Relaxed structures: Fm-3m LiF(100) on F-43m ZnTe(110)

10 cells of LiF(100) on 3 of ZnTe(110), with [01-3] along [001]; the film is strained by +2.9% and −3.0% in the plane and +0.3% along its normal. The learned potential PET-MAD placed the film on the substrate, for up to three pairs of terminations. DFT then relaxed up to 6 Å on each side of the interface, with the rest of the substrate held and the rest of the film rigid, and the same atoms of each slab alone.

The interface (90 F, 90 Li, 27 Te and 27 Zn atoms), relaxed in r2SCAN+rVV10:
234
Lattice="0 6.0853 0 -12.909 0 0 0 0 50.4" pbc="T T F"
Te -10.761 4.4 7.022
Te -6.458 4.4 7.022
Te -2.155 4.4 7.022
Zn -8.611 5.62 7.75
Zn -4.308 5.62 7.75
Zn -0.005 5.62 7.75
Zn -10.759 3.059 9.283
Zn -6.456 3.059 9.283
Zn -2.153 3.059 9.283
Te -8.609 1.528 9.388
Te -4.306 1.528 9.388
Te -0.003 1.528 9.388
Te -10.757 4.547 11.491
Te -6.454 4.547 11.491
Te -2.151 4.547 11.491
Zn -8.605 6.075 11.535
Zn -4.302 6.075 11.535
Zn 0.001 6.075 11.535
Te -8.606 1.521 13.657
Te -4.303 1.521 13.657
Te 0 1.521 13.657
Zn -10.758 3.043 13.657
Zn -6.455 3.043 13.657
Zn -2.151 3.043 13.657
Zn -8.606 0 15.809
Zn -4.303 0 15.809
Zn 0 0 15.809
Te -10.758 4.564 15.809
Te -6.455 4.564 15.809
Te -2.151 4.564 15.809
Te -8.606 1.521 17.96
Te -4.303 1.521 17.96
Te 0 1.521 17.96
Zn -10.758 3.043 17.96
Zn -6.455 3.043 17.96
Zn -2.151 3.043 17.96
Te -2.155 4.55 20.119
Te -10.761 4.55 20.121
Te -6.455 4.55 20.117
Zn -8.61 6.074 20.087
Zn -4.304 6.076 20.089
Zn -0.003 6.075 20.088
Te -8.611 1.541 22.223
Te -4.306 1.527 22.238
Te -0.004 1.544 22.223
Zn -10.759 3.075 22.331
Zn -6.453 3.066 22.314
Zn -2.162 3.071 22.324
Zn -8.612 5.645 23.864
Zn -4.314 5.641 23.906
Zn -0.007 5.658 23.874
Te -10.764 4.432 24.57
Te -6.472 4.405 24.561
Te -2.15 4.412 24.567
F -4.338 0.419 27.61
F -0.459 1.64 27.642
F -8.212 5.299 27.648
F -10.791 0.429 27.654
Li -8.849 1.042 27.73
Li -2.401 1.037 27.733
F -6.903 1.643 27.655
Li -11.433 2.259 27.707
Li -4.974 2.257 27.732
F -3.051 2.848 27.691
F -9.49 2.859 27.671
Li -7.554 3.468 27.709
Li -1.113 3.466 27.722
F -12.103 4.08 27.696
F -5.596 4.089 27.727
Li -10.142 4.684 27.719
Li -3.686 4.681 27.746
F -1.75 5.308 27.716
Li -6.254 5.91 27.723
Li -12.725 5.905 27.757
Li -10.785 0.43 29.665
Li -4.331 0.426 29.666
F -8.85 1.035 29.669
F -2.397 1.038 29.681
Li -6.914 1.649 29.663
Li -0.46 1.648 29.667
F -4.979 2.244 29.679
F -11.432 2.252 29.669
Li -9.495 2.865 29.662
Li -3.042 2.862 29.677
F -7.563 3.471 29.67
F -1.107 3.464 29.681
Li -12.082 4.076 29.671
Li -5.623 4.078 29.678
F -10.14 4.691 29.668
F -3.685 4.69 29.686
Li -8.203 5.296 29.659
Li -1.75 5.295 29.682
F -12.719 5.912 29.684
F -6.27 5.911 29.671
F -10.784 0.429 31.656
F -4.334 0.427 31.658
Li -8.85 1.038 31.657
Li -2.396 1.038 31.661
F -6.917 1.647 31.656
F -0.459 1.646 31.659
Li -11.431 2.254 31.657
Li -4.98 2.251 31.66
F -9.496 2.864 31.653
F -3.042 2.863 31.662
Li -7.562 3.472 31.657
Li -1.105 3.469 31.662
F -12.076 4.079 31.656
F -5.626 4.08 31.657
Li -10.14 4.689 31.656
Li -3.689 4.689 31.663
F -8.205 5.298 31.655
F -1.749 5.296 31.66
Li -12.721 5.907 31.662
Li -6.272 5.907 31.657
Li -10.787 0.429 33.643
Li -4.333 0.429 33.643
F -8.851 1.038 33.643
F -2.396 1.038 33.643
Li -6.915 1.646 33.643
Li -0.46 1.646 33.643
F -11.433 2.255 33.643
F -4.978 2.255 33.643
Li -9.496 2.863 33.643
Li -3.042 2.863 33.643
F -7.56 3.472 33.643
F -1.105 3.472 33.643
Li -12.078 4.08 33.643
Li -5.624 4.08 33.643
F -10.142 4.689 33.643
F -3.687 4.689 33.643
Li -8.205 5.298 33.643
Li -1.751 5.298 33.643
F -12.724 5.906 33.643
F -6.269 5.906 33.643
F -10.787 0.429 35.632
F -4.333 0.429 35.632
Li -8.851 1.038 35.632
Li -2.396 1.038 35.632
F -6.915 1.646 35.632
F -0.46 1.646 35.632
Li -11.433 2.255 35.632
Li -4.978 2.255 35.632
F -9.496 2.863 35.632
F -3.042 2.863 35.632
Li -7.56 3.472 35.632
Li -1.105 3.472 35.632
F -12.078 4.08 35.632
F -5.624 4.08 35.632
Li -10.142 4.689 35.632
Li -3.687 4.689 35.632
F -8.205 5.298 35.632
F -1.751 5.298 35.632
Li -12.724 5.906 35.632
Li -6.269 5.906 35.632
Li -10.787 0.429 37.621
Li -4.333 0.429 37.621
F -8.851 1.038 37.621
F -2.396 1.038 37.621
Li -6.915 1.646 37.621
Li -0.46 1.646 37.621
F -11.433 2.255 37.621
F -4.978 2.255 37.621
Li -9.496 2.863 37.621
Li -3.042 2.863 37.621
F -7.56 3.472 37.621
F -1.105 3.472 37.621
Li -12.078 4.08 37.621
Li -5.624 4.08 37.621
F -10.142 4.689 37.621
F -3.687 4.689 37.621
Li -8.205 5.298 37.621
Li -1.751 5.298 37.621
F -12.724 5.906 37.621
F -6.269 5.906 37.621
F -10.787 0.429 39.61
F -4.333 0.429 39.61
Li -8.851 1.038 39.61
Li -2.396 1.038 39.61
F -6.915 1.646 39.61
F -0.46 1.646 39.61
Li -11.433 2.255 39.61
Li -4.978 2.255 39.61
F -9.496 2.863 39.61
F -3.042 2.863 39.61
Li -7.56 3.472 39.61
Li -1.105 3.472 39.61
F -12.078 4.08 39.61
F -5.624 4.08 39.61
Li -10.142 4.689 39.61
Li -3.687 4.689 39.61
F -8.205 5.298 39.61
F -1.751 5.298 39.61
Li -12.724 5.906 39.61
Li -6.269 5.906 39.61
Li -10.78 0.432 41.611
Li -4.325 0.432 41.611
F -8.85 1.038 41.601
F -2.395 1.038 41.601
Li -6.907 1.649 41.611
Li -0.452 1.649 41.611
F -11.431 2.255 41.601
F -4.977 2.255 41.601
Li -9.489 2.866 41.611
Li -3.034 2.866 41.611
F -7.559 3.472 41.601
F -1.104 3.472 41.601
Li -12.07 4.083 41.611
Li -5.616 4.083 41.611
F -10.141 4.689 41.601
F -3.686 4.689 41.601
Li -8.198 5.3 41.611
Li -1.743 5.3 41.611
F -12.722 5.906 41.601
F -6.268 5.906 41.601
Li -8.848 1.037 43.547
Li -2.394 1.037 43.547
Li -11.43 2.254 43.547
Li -4.976 2.254 43.547
Li -7.558 3.471 43.547
Li -1.103 3.471 43.547
Li -10.139 4.688 43.547
Li -3.685 4.688 43.547
Li -12.721 5.905 43.547
Li -6.267 5.905 43.547
F -10.784 0.431 43.628
F -4.329 0.431 43.628
F -6.911 1.648 43.628
F -0.456 1.648 43.628
F -9.493 2.865 43.628
F -3.038 2.865 43.628
F -12.074 4.082 43.628
F -5.62 4.082 43.628
F -8.202 5.299 43.628
F -1.747 5.299 43.628

The strained slab of Fm-3m LiF(100) alone (90 F and 90 Li atoms), relaxed in r2SCAN+rVV10:
180
Lattice="0 6.0853 0 -12.909 0 0 0 0 30.24" pbc="T T F"
F -10.79 0.429 7.137
F -4.336 0.429 7.138
F -6.917 1.646 7.138
F -0.463 1.645 7.137
F -9.499 2.863 7.137
F -3.045 2.862 7.138
F -12.081 4.08 7.137
F -5.626 4.08 7.138
F -8.208 5.297 7.138
F -1.754 5.297 7.138
Li -8.856 1.036 7.197
Li -2.402 1.036 7.198
Li -11.437 2.253 7.197
Li -4.982 2.253 7.198
Li -7.565 3.471 7.197
Li -1.11 3.47 7.197
Li -10.146 4.688 7.197
Li -3.693 4.688 7.197
Li -12.729 5.905 7.196
Li -6.274 5.905 7.198
Li -10.792 0.428 9.14
Li -4.338 0.427 9.142
Li -6.919 1.645 9.139
Li -0.465 1.645 9.139
Li -9.501 2.862 9.14
Li -3.047 2.862 9.139
Li -12.083 4.079 9.139
Li -5.628 4.079 9.138
Li -8.211 5.296 9.14
Li -1.757 5.296 9.139
F -8.854 1.037 9.152
F -2.4 1.037 9.151
F -11.436 2.254 9.151
F -4.981 2.254 9.152
F -7.563 3.472 9.152
F -1.109 3.471 9.151
F -10.145 4.689 9.151
F -3.691 4.688 9.152
F -12.726 5.905 9.151
F -6.272 5.906 9.152
F -10.791 0.429 11.141
F -4.336 0.429 11.141
Li -8.857 1.037 11.141
Li -2.402 1.037 11.141
F -6.918 1.646 11.141
F -0.464 1.646 11.141
Li -11.439 2.254 11.141
Li -4.985 2.254 11.141
F -9.5 2.863 11.141
F -3.045 2.863 11.141
Li -7.565 3.471 11.141
Li -1.112 3.471 11.141
F -12.082 4.08 11.141
F -5.628 4.08 11.141
Li -10.148 4.688 11.141
Li -3.693 4.688 11.141
F -8.209 5.297 11.141
F -1.755 5.297 11.141
Li -12.73 5.905 11.141
Li -6.277 5.904 11.141
Li -10.792 0.429 13.133
Li -4.338 0.429 13.133
F -8.856 1.038 13.133
F -2.401 1.038 13.133
Li -6.92 1.646 13.133
Li -0.465 1.646 13.133
F -11.438 2.255 13.133
F -4.983 2.255 13.133
Li -9.501 2.863 13.133
Li -3.047 2.863 13.133
F -7.565 3.472 13.133
F -1.111 3.472 13.133
Li -12.083 4.08 13.133
Li -5.629 4.08 13.133
F -10.147 4.689 13.133
F -3.692 4.689 13.133
Li -8.21 5.297 13.133
Li -1.756 5.297 13.133
F -12.729 5.906 13.133
F -6.274 5.906 13.133
F -10.792 0.429 15.122
F -4.338 0.429 15.122
Li -8.856 1.038 15.122
Li -2.401 1.038 15.122
F -6.92 1.646 15.122
F -0.465 1.646 15.122
Li -11.438 2.255 15.122
Li -4.983 2.255 15.122
F -9.501 2.863 15.122
F -3.047 2.863 15.122
Li -7.565 3.472 15.122
Li -1.111 3.472 15.122
F -12.083 4.08 15.122
F -5.629 4.08 15.122
Li -10.147 4.689 15.122
Li -3.692 4.689 15.122
F -8.21 5.297 15.122
F -1.756 5.297 15.122
Li -12.729 5.906 15.122
Li -6.274 5.906 15.122
Li -10.792 0.429 17.111
Li -4.338 0.429 17.111
F -8.856 1.038 17.111
F -2.401 1.038 17.111
Li -6.92 1.646 17.111
Li -0.465 1.646 17.111
F -11.438 2.255 17.111
F -4.983 2.255 17.111
Li -9.501 2.863 17.111
Li -3.047 2.863 17.111
F -7.565 3.472 17.111
F -1.111 3.472 17.111
Li -12.083 4.08 17.111
Li -5.629 4.08 17.111
F -10.147 4.689 17.111
F -3.692 4.689 17.111
Li -8.21 5.297 17.111
Li -1.756 5.297 17.111
F -12.729 5.906 17.111
F -6.274 5.906 17.111
F -10.792 0.429 19.1
F -4.338 0.429 19.1
Li -8.856 1.038 19.1
Li -2.401 1.038 19.1
F -6.92 1.646 19.1
F -0.465 1.646 19.1
Li -11.438 2.255 19.1
Li -4.983 2.255 19.1
F -9.501 2.863 19.1
F -3.047 2.863 19.1
Li -7.565 3.472 19.1
Li -1.111 3.472 19.1
F -12.083 4.08 19.1
F -5.629 4.08 19.1
Li -10.147 4.689 19.1
Li -3.692 4.689 19.1
F -8.21 5.297 19.1
F -1.756 5.297 19.1
Li -12.729 5.906 19.1
Li -6.274 5.906 19.1
Li -10.784 0.432 21.101
Li -4.33 0.432 21.101
F -8.855 1.038 21.091
F -2.4 1.038 21.091
Li -6.912 1.649 21.101
Li -0.457 1.649 21.101
F -11.437 2.255 21.091
F -4.982 2.255 21.091
Li -9.494 2.866 21.101
Li -3.039 2.866 21.101
F -7.564 3.472 21.091
F -1.109 3.472 21.091
Li -12.075 4.083 21.101
Li -5.621 4.083 21.101
F -10.146 4.689 21.091
F -3.691 4.689 21.091
Li -8.203 5.3 21.101
Li -1.748 5.3 21.101
F -12.727 5.906 21.091
F -6.273 5.906 21.091
Li -8.854 1.037 23.037
Li -2.399 1.037 23.037
Li -11.435 2.254 23.037
Li -4.981 2.254 23.037
Li -7.563 3.471 23.037
Li -1.108 3.471 23.037
Li -10.144 4.688 23.037
Li -3.69 4.688 23.037
Li -12.726 5.905 23.037
Li -6.272 5.905 23.037
F -10.789 0.43 23.119
F -4.334 0.43 23.119
F -6.916 1.647 23.119
F -0.461 1.647 23.119
F -9.498 2.864 23.119
F -3.043 2.864 23.119
F -12.079 4.082 23.119
F -5.625 4.082 23.119
F -8.207 5.299 23.119
F -1.752 5.299 23.119
